Relaxed structures from a DFT study of an adlayer of NH3 on Hf/N-terminated HfN(100)

They can include metastable forms and reference structures, such as a clean host or a free molecule. Learned potentials proposed many of the starting structures, and made any amorphous part.

A slab (H18Hf40N46), relaxed in rev-vdW-DF2 with the first 40 atoms held:
104
Lattice="10.1277 0 0 0 10.1277 0 0 0 22.5" pbc="T T F"
N 0.01 0 6
Hf 5.074 0 6
N 3.048 1.013 6
Hf 8.112 1.013 6
Hf 1.023 2.026 6
N 6.087 2.026 6
Hf 4.061 3.038 6
N 9.125 3.038 6
N 2.035 4.051 6
Hf 7.099 4.051 6
Hf 0.01 5.064 6
N 5.074 5.064 6
Hf 3.048 6.077 6
N 8.112 6.077 6
N 1.023 7.089 6
Hf 6.087 7.089 6
N 4.061 8.102 6
Hf 9.125 8.102 6
Hf 2.035 9.115 6
N 7.099 9.115 6
Hf 0.01 0 8.265
N 5.074 0 8.265
Hf 3.048 1.013 8.265
N 8.112 1.013 8.265
N 1.023 2.026 8.265
Hf 6.087 2.026 8.265
N 4.061 3.038 8.265
Hf 9.125 3.038 8.265
Hf 2.035 4.051 8.265
N 7.099 4.051 8.265
N 0.01 5.064 8.265
Hf 5.074 5.064 8.265
N 3.048 6.077 8.265
Hf 8.112 6.077 8.265
Hf 1.023 7.089 8.265
N 6.087 7.089 8.265
Hf 4.061 8.102 8.265
N 9.125 8.102 8.265
N 2.035 9.115 8.265
Hf 7.099 9.115 8.265
N 0.015 0.004 10.55
Hf 8.106 1.001 10.536
Hf 1.024 2.023 10.527
N 6.083 2.022 10.544
Hf 4.063 3.05 10.537
N 2.037 4.047 10.55
Hf 7.077 4.044 10.529
Hf 0.024 5.059 10.518
N 5.077 5.069 10.541
Hf 3.063 6.069 10.537
Hf 6.074 7.095 10.539
Hf 9.116 8.121 10.528
Hf 2.039 9.115 10.528
N 7.096 9.109 10.545
Hf 5.088 10.125 10.54
N 3.054 1.015 10.564
N 9.118 3.039 10.562
N 8.113 6.075 10.571
N 1.021 7.09 10.564
N 4.058 8.105 10.558
Hf 3.053 1.024 12.731
Hf 9.119 3.042 12.716
Hf 8.125 6.061 12.729
Hf 1.011 7.083 12.72
Hf 0.013 0.004 12.787
N 8.116 1.012 12.841
N 1.021 2.029 12.818
Hf 6.091 2.026 12.784
N 4.058 3.039 12.832
N 7.101 4.05 12.822
Hf 2.025 4.058 12.791
N 0.008 5.062 12.805
Hf 5.072 5.058 12.782
N 3.042 6.081 12.839
N 6.09 7.087 12.836
Hf 4.057 8.105 12.791
N 9.132 8.099 12.816
N 2.033 9.117 12.806
Hf 7.11 9.11 12.783
N 5.072 10.125 12.832
N 0.236 0.084 15.172
N 6.02 1.96 15.167
N 1.808 4.073 15.171
N 5.221 5.092 15.166
N 3.735 8.341 15.187
N 7.328 8.846 15.17
H 7.974 8.04 15.257
H 3.587 9.362 15.331
H 1.193 0.438 15.36
H 0.802 4.073 15.401
H 6.22 5.041 15.425
H 2.834 7.892 15.429
H 6.279 1.028 15.507
H 5.051 2.107 15.501
H 9.724 0.739 15.648
H 6.646 2.628 15.643
H 2.223 3.238 15.617
H 2.198 4.909 15.63
H 4.867 5.971 15.562
H 0.17 9.298 15.648
H 4.733 4.334 15.663
H 6.478 8.58 15.684
H 7.76 9.616 15.701
H 4.4 8.051 15.923

A slab (H18Hf40N46), relaxed in rev-vdW-DF2 with the first 40 atoms held:
104
Lattice="10.1277 0 0 0 10.1277 0 0 0 22.5" pbc="T T F"
N 0.01 0 6
Hf 5.074 0 6
N 3.048 1.013 6
Hf 8.112 1.013 6
Hf 1.023 2.026 6
N 6.087 2.026 6
Hf 4.061 3.038 6
N 9.125 3.038 6
N 2.035 4.051 6
Hf 7.099 4.051 6
Hf 0.01 5.064 6
N 5.074 5.064 6
Hf 3.048 6.077 6
N 8.112 6.077 6
N 1.023 7.089 6
Hf 6.087 7.089 6
N 4.061 8.102 6
Hf 9.125 8.102 6
Hf 2.035 9.115 6
N 7.099 9.115 6
Hf 0.01 0 8.265
N 5.074 0 8.265
Hf 3.048 1.013 8.265
N 8.112 1.013 8.265
N 1.023 2.026 8.265
Hf 6.087 2.026 8.265
N 4.061 3.038 8.265
Hf 9.125 3.038 8.265
Hf 2.035 4.051 8.265
N 7.099 4.051 8.265
N 0.01 5.064 8.265
Hf 5.074 5.064 8.265
N 3.048 6.077 8.265
Hf 8.112 6.077 8.265
Hf 1.023 7.089 8.265
N 6.087 7.089 8.265
Hf 4.061 8.102 8.265
N 9.125 8.102 8.265
N 2.035 9.115 8.265
Hf 7.099 9.115 8.265
Hf 8.111 1.016 10.528
Hf 1.023 2.026 10.524
Hf 4.062 3.035 10.528
Hf 7.103 4.067 10.539
N 5.077 5.06 10.549
Hf 10.12 5.056 10.525
Hf 3.071 6.085 10.529
N 8.109 6.079 10.542
Hf 6.087 7.089 10.549
N 4.064 8.099 10.542
Hf 9.103 8.094 10.529
Hf 2.053 9.123 10.525
N 7.096 9.119 10.549
Hf 5.07 10.112 10.539
N 3.051 1.017 10.552
N 6.087 2.026 10.562
N 9.122 3.034 10.552
N 2.034 4.06 10.571
N 1.023 7.089 10.569
N 0.012 10.119 10.571
Hf 6.087 2.026 12.724
Hf 2.031 4.065 12.728
Hf 1.023 7.089 12.722
Hf 0.014 10.114 12.728
N 5.072 0.007 12.838
Hf 3.047 1.019 12.789
N 8.116 1.01 12.814
N 1.023 2.026 12.815
N 4.058 3.041 12.814
Hf 9.126 3.032 12.789
N 7.101 4.044 12.838
N 0.012 5.061 12.809
Hf 5.074 5.067 12.789
N 3.046 6.075 12.816
Hf 8.117 6.075 12.787
Hf 4.056 8.104 12.786
N 9.127 8.104 12.815
N 2.034 9.118 12.809
Hf 7.099 9.112 12.789
N 6.087 7.089 12.861
N 2.965 1.196 15.176
N 9.207 2.855 15.176
N 4.995 4.845 15.172
N 8.514 6.144 15.153
N 3.661 8.039 15.153
N 7.179 9.332 15.172
H 9.411 5.648 15.283
H 2.756 8.522 15.279
H 6.693 0.08 15.435
H 9.452 1.876 15.399
H 2.715 2.173 15.399
H 5.481 3.968 15.434
H 8.71 7.111 15.445
H 4.015 4.729 15.485
H 3.48 7.071 15.454
H 8.159 9.447 15.485
H 2.241 0.609 15.622
H 3.867 1.018 15.647
H 8.306 3.037 15.646
H 9.933 3.438 15.623
H 5.41 5.595 15.744
H 6.764 8.58 15.743
H 7.845 5.748 15.828
H 4.324 8.451 15.824

A slab (H21Hf40N47), relaxed in rev-vdW-DF2 with the first 40 atoms held:
108
Lattice="10.1277 0 0 0 10.1277 0 0 0 22.5" pbc="T T F"
N 0.01 0 6
Hf 5.074 0 6
N 3.048 1.013 6
Hf 8.112 1.013 6
Hf 1.023 2.026 6
N 6.087 2.026 6
Hf 4.061 3.038 6
N 9.125 3.038 6
N 2.035 4.051 6
Hf 7.099 4.051 6
Hf 0.01 5.064 6
N 5.074 5.064 6
Hf 3.048 6.077 6
N 8.112 6.077 6
N 1.023 7.089 6
Hf 6.087 7.089 6
N 4.061 8.102 6
Hf 9.125 8.102 6
Hf 2.035 9.115 6
N 7.099 9.115 6
Hf 0.01 0 8.265
N 5.074 0 8.265
Hf 3.048 1.013 8.265
N 8.112 1.013 8.265
N 1.023 2.026 8.265
Hf 6.087 2.026 8.265
N 4.061 3.038 8.265
Hf 9.125 3.038 8.265
Hf 2.035 4.051 8.265
N 7.099 4.051 8.265
N 0.01 5.064 8.265
Hf 5.074 5.064 8.265
N 3.048 6.077 8.265
Hf 8.112 6.077 8.265
Hf 1.023 7.089 8.265
N 6.087 7.089 8.265
Hf 4.061 8.102 8.265
N 9.125 8.102 8.265
N 2.035 9.115 8.265
Hf 7.099 9.115 8.265
Hf 8.106 1.002 10.534
Hf 1.022 2.027 10.522
N 6.087 2.026 10.547
Hf 4.067 3.051 10.533
Hf 7.085 4.057 10.537
Hf 0.01 5.065 10.525
N 5.076 5.069 10.536
Hf 3.062 6.07 10.536
Hf 6.088 7.09 10.547
Hf 9.112 8.109 10.536
Hf 2.036 9.113 10.524
N 7.097 9.109 10.539
Hf 5.089 10.121 10.535
N 0.012 0.002 10.554
N 3.054 1.015 10.557
N 9.118 3.036 10.565
N 2.035 4.051 10.556
N 8.113 6.076 10.554
N 1.022 7.089 10.564
N 4.061 8.103 10.556
Hf 3.055 1.021 12.711
Hf 9.116 3.03 12.724
Hf 1.024 7.091 12.724
Hf 0.02 0.003 12.788
N 8.116 1.014 12.831
N 1.023 2.027 12.807
Hf 6.085 2.024 12.782
N 4.055 3.04 12.828
N 7.102 4.049 12.83
Hf 2.029 4.05 12.793
N 0.01 5.061 12.806
Hf 5.069 5.059 12.773
N 3.043 6.079 12.832
Hf 8.116 6.071 12.786
N 6.089 7.093 12.846
Hf 4.058 8.108 12.789
N 9.134 8.1 12.828
N 2.037 9.119 12.803
Hf 7.106 9.12 12.777
N 5.07 10.126 12.826
N 0.275 0.138 15.176
N 5.873 1.981 15.166
N 1.82 3.984 15.18
N 5.175 5.262 15.159
N 8.433 5.874 15.184
N 3.71 8.265 15.186
N 7.34 9.155 15.159
H 1.235 0.493 15.329
H 5.533 6.223 15.255
H 5.084 2.587 15.434
H 0.882 3.601 15.396
H 8.509 4.855 15.381
H 9.37 6.266 15.395
H 2.824 7.764 15.399
H 8.118 8.521 15.389
H 3.513 9.268 15.371
H 5.6 1.048 15.507
H 7.631 10.092 15.472
H 9.779 0.819 15.642
H 5.844 4.654 15.649
H 1.853 4.917 15.624
H 6.71 2.286 15.696
H 2.494 3.369 15.662
H 4.288 5.223 15.679
H 6.544 8.876 15.75
H 0.224 9.37 15.689
H 7.797 6.256 15.901
H 4.383 7.977 15.914

A slab (H21Hf40N47), relaxed in rev-vdW-DF2 with the first 40 atoms held:
108
Lattice="10.1277 0 0 0 10.1277 0 0 0 22.5" pbc="T T F"
N 0.01 0 6
Hf 5.074 0 6
N 3.048 1.013 6
Hf 8.112 1.013 6
Hf 1.023 2.026 6
N 6.087 2.026 6
Hf 4.061 3.038 6
N 9.125 3.038 6
N 2.035 4.051 6
Hf 7.099 4.051 6
Hf 0.01 5.064 6
N 5.074 5.064 6
Hf 3.048 6.077 6
N 8.112 6.077 6
N 1.023 7.089 6
Hf 6.087 7.089 6
N 4.061 8.102 6
Hf 9.125 8.102 6
Hf 2.035 9.115 6
N 7.099 9.115 6
Hf 0.01 0 8.265
N 5.074 0 8.265
Hf 3.048 1.013 8.265
N 8.112 1.013 8.265
N 1.023 2.026 8.265
Hf 6.087 2.026 8.265
N 4.061 3.038 8.265
Hf 9.125 3.038 8.265
Hf 2.035 4.051 8.265
N 7.099 4.051 8.265
N 0.01 5.064 8.265
Hf 5.074 5.064 8.265
N 3.048 6.077 8.265
Hf 8.112 6.077 8.265
Hf 1.023 7.089 8.265
N 6.087 7.089 8.265
Hf 4.061 8.102 8.265
N 9.125 8.102 8.265
N 2.035 9.115 8.265
Hf 7.099 9.115 8.265
Hf 5.072 -0.001 10.543
N 3.049 1.006 10.541
Hf 8.093 1.002 10.523
Hf 1.041 2.032 10.521
N 6.084 2.03 10.548
Hf 4.059 3.027 10.532
N 2.039 4.054 10.546
Hf 7.097 4.054 10.524
Hf 0.015 5.076 10.531
Hf 3.037 6.079 10.534
N 1.021 7.098 10.547
Hf 6.089 7.104 10.537
Hf 9.122 8.091 10.535
Hf 2.049 9.11 10.536
N 7.1 9.114 10.548
N 0.011 0.001 10.57
N 9.128 3.034 10.568
N 5.07 5.066 10.567
N 8.108 6.072 10.561
N 4.065 8.098 10.55
Hf 0.014 0.015 12.733
Hf 9.133 3.023 12.722
Hf 5.062 5.058 12.735
Hf 3.052 1.02 12.778
N 8.113 1.018 12.8
N 1.025 2.026 12.804
Hf 6.089 2.023 12.783
N 4.06 3.041 12.828
Hf 2.029 4.047 12.783
N 7.1 4.047 12.8
N 0.003 5.063 12.829
N 3.045 6.076 12.824
Hf 8.108 6.071 12.789
Hf 1.022 7.09 12.778
N 6.09 7.085 12.825
Hf 4.061 8.103 12.785
N 9.125 8.104 12.827
N 2.034 9.117 12.829
Hf 7.106 9.123 12.784
N 5.078 10.126 12.849
N 2.958 0.985 15.162
N 6.199 2.271 15.167
N 1.83 4.014 15.162
N 7.873 5.737 15.189
N 0.928 7.31 15.172
N 4.232 7.793 15.173
N 7.429 9.329 15.166
H 8.195 10.029 15.244
H 6.856 5.539 15.31
H 4.253 6.756 15.293
H 0.856 8.33 15.343
H 5.773 3.191 15.393
H 8.358 4.854 15.433
H 1.975 0.837 15.458
H 7.189 2.328 15.466
H 1.37 3.151 15.489
H 1.21 4.774 15.464
H 5.146 8.11 15.522
H 3.502 0.205 15.555
H 3.298 1.837 15.627
H 0.075 6.903 15.581
H 7.79 8.485 15.629
H 2.727 4.136 15.664
H 1.714 6.966 15.742
H 5.744 1.582 15.783
H 3.535 8.152 15.843
H 6.66 9.675 15.76
H 8.112 6.406 15.938

A slab (H21Hf40N47), relaxed in rev-vdW-DF2 with the first 40 atoms held:
108
Lattice="10.1277 0 0 0 10.1277 0 0 0 22.5" pbc="T T F"
N 0.01 0 6
Hf 5.074 0 6
N 3.048 1.013 6
Hf 8.112 1.013 6
Hf 1.023 2.026 6
N 6.087 2.026 6
Hf 4.061 3.038 6
N 9.125 3.038 6
N 2.035 4.051 6
Hf 7.099 4.051 6
Hf 0.01 5.064 6
N 5.074 5.064 6
Hf 3.048 6.077 6
N 8.112 6.077 6
N 1.023 7.089 6
Hf 6.087 7.089 6
N 4.061 8.102 6
Hf 9.125 8.102 6
Hf 2.035 9.115 6
N 7.099 9.115 6
Hf 0.01 0 8.265
N 5.074 0 8.265
Hf 3.048 1.013 8.265
N 8.112 1.013 8.265
N 1.023 2.026 8.265
Hf 6.087 2.026 8.265
N 4.061 3.038 8.265
Hf 9.125 3.038 8.265
Hf 2.035 4.051 8.265
N 7.099 4.051 8.265
N 0.01 5.064 8.265
Hf 5.074 5.064 8.265
N 3.048 6.077 8.265
Hf 8.112 6.077 8.265
Hf 1.023 7.089 8.265
N 6.087 7.089 8.265
Hf 4.061 8.102 8.265
N 9.125 8.102 8.265
N 2.035 9.115 8.265
Hf 7.099 9.115 8.265
N 0.003 0 10.541
Hf 5.076 0.011 10.534
N 3.051 1.01 10.546
Hf 8.107 0.999 10.536
Hf 1.029 2.007 10.521
N 6.095 2.027 10.547
Hf 4.073 3.033 10.531
Hf 7.089 4.054 10.535
Hf -0.001 5.083 10.523
Hf 3.052 6.079 10.524
N 8.111 6.076 10.548
N 1.028 7.092 10.548
Hf 6.101 7.087 10.537
Hf 9.124 8.104 10.543
Hf 2.024 9.117 10.532
N 9.126 3.037 10.57
N 2.031 4.048 10.568
N 5.069 5.068 10.561
N 4.063 8.106 10.567
N 7.096 9.111 10.551
Hf 9.141 3.035 12.733
Hf 2.021 4.043 12.722
Hf 4.055 8.114 12.735
N 5.073 0.003 12.824
Hf 3.044 1.019 12.782
N 8.115 1.014 12.829
N 1.023 2.023 12.804
Hf 6.087 2.026 12.778
N 4.06 3.045 12.829
N 7.101 4.051 12.827
N 0.015 5.063 12.8
Hf 5.068 5.068 12.789
N 3.044 6.076 12.8
Hf 8.12 6.07 12.784
Hf 1.02 7.087 12.783
N 6.082 7.086 12.825
N 9.123 8.098 12.849
N 2.038 9.116 12.828
Hf 7.1 9.115 12.785
Hf 0.017 10.124 12.778
N 10.114 0.096 15.162
N 3.02 1.216 15.162
N 6.315 2.119 15.172
H 9.016 4.976 15.246
N 4.733 5.299 15.189
N 8.327 5.752 15.166
N 1.271 6.977 15.167
N 6.791 8.944 15.173
H 7.338 2.176 15.336
H 4.534 6.316 15.312
H 5.755 8.919 15.294
H 3.852 4.813 15.432
H 2.194 7.4 15.389
H 9.973 1.082 15.454
H 2.16 1.676 15.499
H 3.783 1.837 15.456
H 1.325 5.988 15.467
H 7.112 8.031 15.522
H 5.926 2.979 15.583
H 7.481 5.409 15.638
H 9.333 9.687 15.561
H 0.838 9.881 15.625
H 3.147 0.32 15.662
H 5.963 1.339 15.746
H 8.689 6.521 15.751
H 0.587 7.437 15.785
H 7.149 9.642 15.844
H 5.403 5.059 15.937

A slab (H21Hf40N47), relaxed in rev-vdW-DF2 with the first 40 atoms held:
108
Lattice="10.1277 0 0 0 10.1277 0 0 0 22.5" pbc="T T F"
N 0.01 0 6
Hf 5.074 0 6
N 3.048 1.013 6
Hf 8.112 1.013 6
Hf 1.023 2.026 6
N 6.087 2.026 6
Hf 4.061 3.038 6
N 9.125 3.038 6
N 2.035 4.051 6
Hf 7.099 4.051 6
Hf 0.01 5.064 6
N 5.074 5.064 6
Hf 3.048 6.077 6
N 8.112 6.077 6
N 1.023 7.089 6
Hf 6.087 7.089 6
N 4.061 8.102 6
Hf 9.125 8.102 6
Hf 2.035 9.115 6
N 7.099 9.115 6
Hf 0.01 0 8.265
N 5.074 0 8.265
Hf 3.048 1.013 8.265
N 8.112 1.013 8.265
N 1.023 2.026 8.265
Hf 6.087 2.026 8.265
N 4.061 3.038 8.265
Hf 9.125 3.038 8.265
Hf 2.035 4.051 8.265
N 7.099 4.051 8.265
N 0.01 5.064 8.265
Hf 5.074 5.064 8.265
N 3.048 6.077 8.265
Hf 8.112 6.077 8.265
Hf 1.023 7.089 8.265
N 6.087 7.089 8.265
Hf 4.061 8.102 8.265
N 9.125 8.102 8.265
N 2.035 9.115 8.265
Hf 7.099 9.115 8.265
Hf 5.063 0.002 10.535
N 3.047 1.021 10.547
Hf 8.115 1.027 10.537
Hf 1.02 2.014 10.535
Hf 4.075 3.033 10.536
N 9.126 3.037 10.548
Hf 7.098 4.051 10.543
N 5.074 5.057 10.541
Hf 10.119 5.053 10.524
Hf 3.067 6.083 10.522
N 8.11 6.081 10.548
Hf 6.084 7.078 10.532
N 4.064 8.105 10.546
Hf 9.123 8.105 10.525
Hf 2.041 9.127 10.532
N 6.09 2.022 10.551
N 2.037 4.052 10.57
N 1.026 7.085 10.568
N 7.096 9.117 10.567
N 0.006 10.123 10.561
Hf 2.039 4.066 12.733
Hf 1.031 7.075 12.722
Hf 7.087 9.109 12.735
Hf 3.048 1.013 12.778
N 8.116 1.008 12.825
N 1.022 2.027 12.827
Hf 6.087 2.026 12.785
N 4.06 3.041 12.829
Hf 9.132 3.046 12.784
N 7.104 4.049 12.849
N 0.011 5.069 12.8
Hf 5.078 5.071 12.778
N 3.051 6.077 12.804
Hf 8.114 6.074 12.784
N 6.086 7.092 12.828
Hf 4.054 8.098 12.783
N 9.126 8.098 12.8
N 2.029 9.114 12.829
Hf 0.006 10.122 12.789
N 5.071 10.127 12.824
N 2.96 1.241 15.172
N 6.258 1.713 15.173
N 9.447 3.251 15.167
H 0.094 3.942 15.247
N 4.985 5.037 15.162
N 8.226 6.326 15.167
N 3.855 8.068 15.162
N 9.905 9.787 15.189
H 6.271 0.677 15.293
H 2.91 2.264 15.338
H 8.888 9.589 15.315
H 7.801 7.247 15.39
H 0.262 8.904 15.43
H 7.175 2.022 15.521
H 4.003 4.89 15.46
H 9.216 6.383 15.465
H 3.396 7.204 15.491
H 3.233 8.828 15.461
H 2.099 0.856 15.585
H 9.792 2.405 15.638
H 5.53 4.259 15.556
H 5.326 5.891 15.625
H 3.74 0.883 15.742
H 4.75 8.191 15.665
H 5.566 2.077 15.846
H 8.677 3.611 15.751
H 7.77 5.641 15.787
H 0.02 0.328 15.937

A slab (H24Hf40N48), relaxed in rev-vdW-DF2 with the first 40 atoms held:
112
Lattice="10.1277 0 0 0 10.1277 0 0 0 22.5" pbc="T T F"
N 0.01 0 6
Hf 5.074 0 6
N 3.048 1.013 6
Hf 8.112 1.013 6
Hf 1.023 2.026 6
N 6.087 2.026 6
Hf 4.061 3.038 6
N 9.125 3.038 6
N 2.035 4.051 6
Hf 7.099 4.051 6
Hf 0.01 5.064 6
N 5.074 5.064 6
Hf 3.048 6.077 6
N 8.112 6.077 6
N 1.023 7.089 6
Hf 6.087 7.089 6
N 4.061 8.102 6
Hf 9.125 8.102 6
Hf 2.035 9.115 6
N 7.099 9.115 6
Hf 0.01 0 8.265
N 5.074 0 8.265
Hf 3.048 1.013 8.265
N 8.112 1.013 8.265
N 1.023 2.026 8.265
Hf 6.087 2.026 8.265
N 4.061 3.038 8.265
Hf 9.125 3.038 8.265
Hf 2.035 4.051 8.265
N 7.099 4.051 8.265
N 0.01 5.064 8.265
Hf 5.074 5.064 8.265
N 3.048 6.077 8.265
Hf 8.112 6.077 8.265
Hf 1.023 7.089 8.265
N 6.087 7.089 8.265
Hf 4.061 8.102 8.265
N 9.125 8.102 8.265
N 2.035 9.115 8.265
Hf 7.099 9.115 8.265
N 0.002 -0.001 10.542
Hf 5.08 0.012 10.533
N 3.049 1.013 10.549
Hf 8.111 1.012 10.545
Hf 1.017 2.016 10.53
N 6.093 2.027 10.54
Hf 4.074 3.033 10.531
N 9.126 3.037 10.549
Hf 7.099 4.049 10.544
Hf 10.124 5.069 10.532
Hf 3.05 6.075 10.521
N 8.112 6.077 10.542
Hf 6.101 7.082 10.534
Hf 9.124 8.102 10.544
Hf 2.025 9.121 10.532
N 7.099 9.115 10.548
N 2.034 4.049 10.561
N 5.073 5.063 10.558
N 1.025 7.088 10.553
N 4.063 8.106 10.561
Hf 2.038 4.042 12.72
Hf 4.059 8.111 12.718
Hf 0.018 0.002 12.764
N 5.068 0.001 12.819
Hf 3.047 1.013 12.783
N 8.115 1.01 12.839
N 1.022 2.025 12.818
Hf 6.08 2.027 12.773
N 4.061 3.042 12.823
Hf 9.125 3.039 12.777
N 7.099 4.054 12.846
N 0.018 5.062 12.813
Hf 5.072 5.067 12.791
N 3.05 6.076 12.792
Hf 8.112 6.075 12.774
Hf 1.033 7.083 12.777
N 6.081 7.087 12.822
N 9.125 8.097 12.84
N 2.037 9.112 12.826
Hf 7.094 9.116 12.775
H 9.613 8.844 15.067
N 2.965 1.196 15.17
N 6.29 2.028 15.167
N 9.466 3.031 15.176
N 4.748 5.206 15.187
N 8.299 6.022 15.171
N 1.414 6.897 15.183
N 6.662 8.971 15.168
N 10.12 9.737 15.173
H 0.24 3.536 15.322
H 1.65 5.894 15.328
H 5.733 9.42 15.263
H 7.178 1.541 15.356
H 3.865 4.697 15.397
H 9.218 5.595 15.352
H 4.555 6.202 15.406
H 2.295 7.418 15.371
H 6.461 7.982 15.374
H 1.997 1.337 15.488
H 3.456 2.051 15.471
H 9.656 2.065 15.474
H 6.413 2.99 15.515
H 0.922 9.504 15.548
H 3.351 0.391 15.693
H 7.601 5.435 15.654
H 8.307 6.923 15.668
H 5.585 1.59 15.775
H 9.624 0.133 15.909
H 8.801 3.407 15.869
H 5.435 4.893 15.894
H 0.77 7.144 15.949
H 7.245 9.323 15.946

A slab (H24Hf40N48), relaxed in rev-vdW-DF2 with the first 40 atoms held:
112
Lattice="10.1277 0 0 0 10.1277 0 0 0 22.5" pbc="T T F"
N 0.01 0 6
Hf 5.074 0 6
N 3.048 1.013 6
Hf 8.112 1.013 6
Hf 1.023 2.026 6
N 6.087 2.026 6
Hf 4.061 3.038 6
N 9.125 3.038 6
N 2.035 4.051 6
Hf 7.099 4.051 6
Hf 0.01 5.064 6
N 5.074 5.064 6
Hf 3.048 6.077 6
N 8.112 6.077 6
N 1.023 7.089 6
Hf 6.087 7.089 6
N 4.061 8.102 6
Hf 9.125 8.102 6
Hf 2.035 9.115 6
N 7.099 9.115 6
Hf 0.01 0 8.265
N 5.074 0 8.265
Hf 3.048 1.013 8.265
N 8.112 1.013 8.265
N 1.023 2.026 8.265
Hf 6.087 2.026 8.265
N 4.061 3.038 8.265
Hf 9.125 3.038 8.265
Hf 2.035 4.051 8.265
N 7.099 4.051 8.265
N 0.01 5.064 8.265
Hf 5.074 5.064 8.265
N 3.048 6.077 8.265
Hf 8.112 6.077 8.265
Hf 1.023 7.089 8.265
N 6.087 7.089 8.265
Hf 4.061 8.102 8.265
N 9.125 8.102 8.265
N 2.035 9.115 8.265
Hf 7.099 9.115 8.265
Hf 5.063 0.002 10.53
Hf 8.114 1.023 10.53
Hf 1.021 2.015 10.53
Hf 4.072 3.036 10.53
Hf 7.099 4.051 10.538
Hf -0.001 5.066 10.53
Hf 3.05 6.087 10.53
Hf 6.085 7.079 10.53
Hf 9.136 8.1 10.53
Hf 2.035 9.115 10.538
N 3.046 1.018 10.551
N 6.089 2.021 10.551
N 9.13 3.041 10.551
N 2.036 4.051 10.566
N 5.069 5.061 10.551
N 8.11 6.081 10.551
N 1.026 7.085 10.551
N 4.066 8.105 10.551
N 7.099 9.115 10.566
N 0.005 10.125 10.551
Hf 2.036 4.051 12.74
Hf 7.099 9.115 12.74
Hf 0.011 0.001 12.78
N 5.075 0.003 12.813
Hf 3.049 1.012 12.78
N 8.115 1.012 12.813
N 1.02 2.027 12.813
Hf 6.086 2.027 12.78
N 4.06 3.036 12.813
Hf 9.124 3.037 12.78
N 7.099 4.051 12.845
N 0.011 5.067 12.813
Hf 5.075 5.065 12.78
N 3.051 6.075 12.813
Hf 8.113 6.076 12.78
Hf 1.022 7.09 12.78
N 6.084 7.091 12.813
Hf 4.06 8.101 12.78
N 9.124 8.099 12.813
N 2.036 9.115 12.845
N 2.854 1.276 15.168
N 6.283 1.763 15.168
N 9.388 3.234 15.168
N 4.811 4.869 15.168
N 7.917 6.339 15.168
N 1.218 6.827 15.168
N 4.323 8.298 15.168
N 9.876 9.932 15.168
H 6.566 0.761 15.277
H 2.572 2.278 15.277
H 0.263 3.516 15.276
H 3.809 4.588 15.277
H 1.5 5.825 15.278
H 7.634 7.341 15.277
H 5.325 8.581 15.277
H 8.875 9.649 15.278
H 2.08 0.724 15.562
H 7.059 2.315 15.559
H 8.837 4.008 15.561
H 5.362 4.095 15.561
H 7.143 5.787 15.56
H 1.992 7.379 15.561
H 3.771 9.073 15.56
H 0.302 9.158 15.56
H 10.017 0.598 15.808
H 3.649 1.135 15.807
H 5.491 1.905 15.81
H 9.248 2.44 15.809
H 4.952 5.664 15.808
H 8.71 6.199 15.809
H 0.423 6.968 15.807
H 4.182 7.505 15.808

A slab (H24Hf40N48), relaxed in rev-vdW-DF2 with the first 40 atoms held:
112
Lattice="10.1277 0 0 0 10.1277 0 0 0 22.5" pbc="T T F"
N 0.01 0 6
Hf 5.074 0 6
N 3.048 1.013 6
Hf 8.112 1.013 6
Hf 1.023 2.026 6
N 6.087 2.026 6
Hf 4.061 3.038 6
N 9.125 3.038 6
N 2.035 4.051 6
Hf 7.099 4.051 6
Hf 0.01 5.064 6
N 5.074 5.064 6
Hf 3.048 6.077 6
N 8.112 6.077 6
N 1.023 7.089 6
Hf 6.087 7.089 6
N 4.061 8.102 6
Hf 9.125 8.102 6
Hf 2.035 9.115 6
N 7.099 9.115 6
Hf 0.01 0 8.265
N 5.074 0 8.265
Hf 3.048 1.013 8.265
N 8.112 1.013 8.265
N 1.023 2.026 8.265
Hf 6.087 2.026 8.265
N 4.061 3.038 8.265
Hf 9.125 3.038 8.265
Hf 2.035 4.051 8.265
N 7.099 4.051 8.265
N 0.01 5.064 8.265
Hf 5.074 5.064 8.265
N 3.048 6.077 8.265
Hf 8.112 6.077 8.265
Hf 1.023 7.089 8.265
N 6.087 7.089 8.265
Hf 4.061 8.102 8.265
N 9.125 8.102 8.265
N 2.035 9.115 8.265
Hf 7.099 9.115 8.265
N 0.002 -0.001 10.542
Hf 5.08 0.012 10.533
N 3.049 1.013 10.549
Hf 8.111 1.012 10.545
Hf 1.018 2.015 10.53
N 6.093 2.027 10.54
Hf 4.074 3.033 10.531
N 9.126 3.037 10.549
Hf 7.099 4.049 10.544
Hf 10.125 5.069 10.532
Hf 3.05 6.075 10.521
N 8.112 6.077 10.542
Hf 6.101 7.082 10.534
Hf 9.124 8.102 10.544
Hf 2.025 9.121 10.532
N 7.099 9.115 10.548
N 2.034 4.048 10.561
N 5.073 5.063 10.558
N 1.025 7.088 10.553
N 4.064 8.105 10.561
Hf 2.038 4.042 12.72
Hf 4.059 8.111 12.718
Hf 0.018 0.001 12.765
N 5.069 0.001 12.819
Hf 3.047 1.012 12.783
N 8.115 1.01 12.839
N 1.023 2.025 12.818
Hf 6.08 2.027 12.773
N 4.061 3.042 12.823
Hf 9.126 3.039 12.777
N 7.1 4.053 12.847
N 0.019 5.062 12.812
Hf 5.073 5.067 12.791
N 3.051 6.076 12.792
Hf 8.113 6.074 12.774
Hf 1.033 7.083 12.777
N 6.081 7.087 12.822
N 9.126 8.096 12.84
N 2.038 9.112 12.826
Hf 7.095 9.116 12.776
H 9.621 8.839 15.065
N 2.968 1.195 15.17
N 6.292 2.008 15.167
N 9.467 3.029 15.176
N 4.754 5.205 15.186
N 8.307 6.014 15.171
N 1.419 6.899 15.184
N 6.664 8.957 15.168
N 10.117 9.738 15.173
H 7.191 1.536 15.339
H 0.238 3.538 15.325
H 9.229 5.586 15.337
H 1.658 5.897 15.328
H 5.723 9.382 15.266
H 3.872 4.696 15.4
H 4.562 6.2 15.408
H 2.298 7.424 15.369
H 6.487 7.962 15.367
H 2.002 1.346 15.488
H 3.47 2.043 15.474
H 9.664 2.063 15.47
H 6.393 2.962 15.543
H 0.917 9.515 15.56
H 3.345 0.383 15.69
H 7.615 5.42 15.654
H 8.32 6.909 15.678
H 5.599 1.535 15.763
H 9.608 0.13 15.903
H 8.8 3.397 15.871
H 5.445 4.89 15.888
H 7.238 9.318 15.948
H 0.776 7.144 15.951
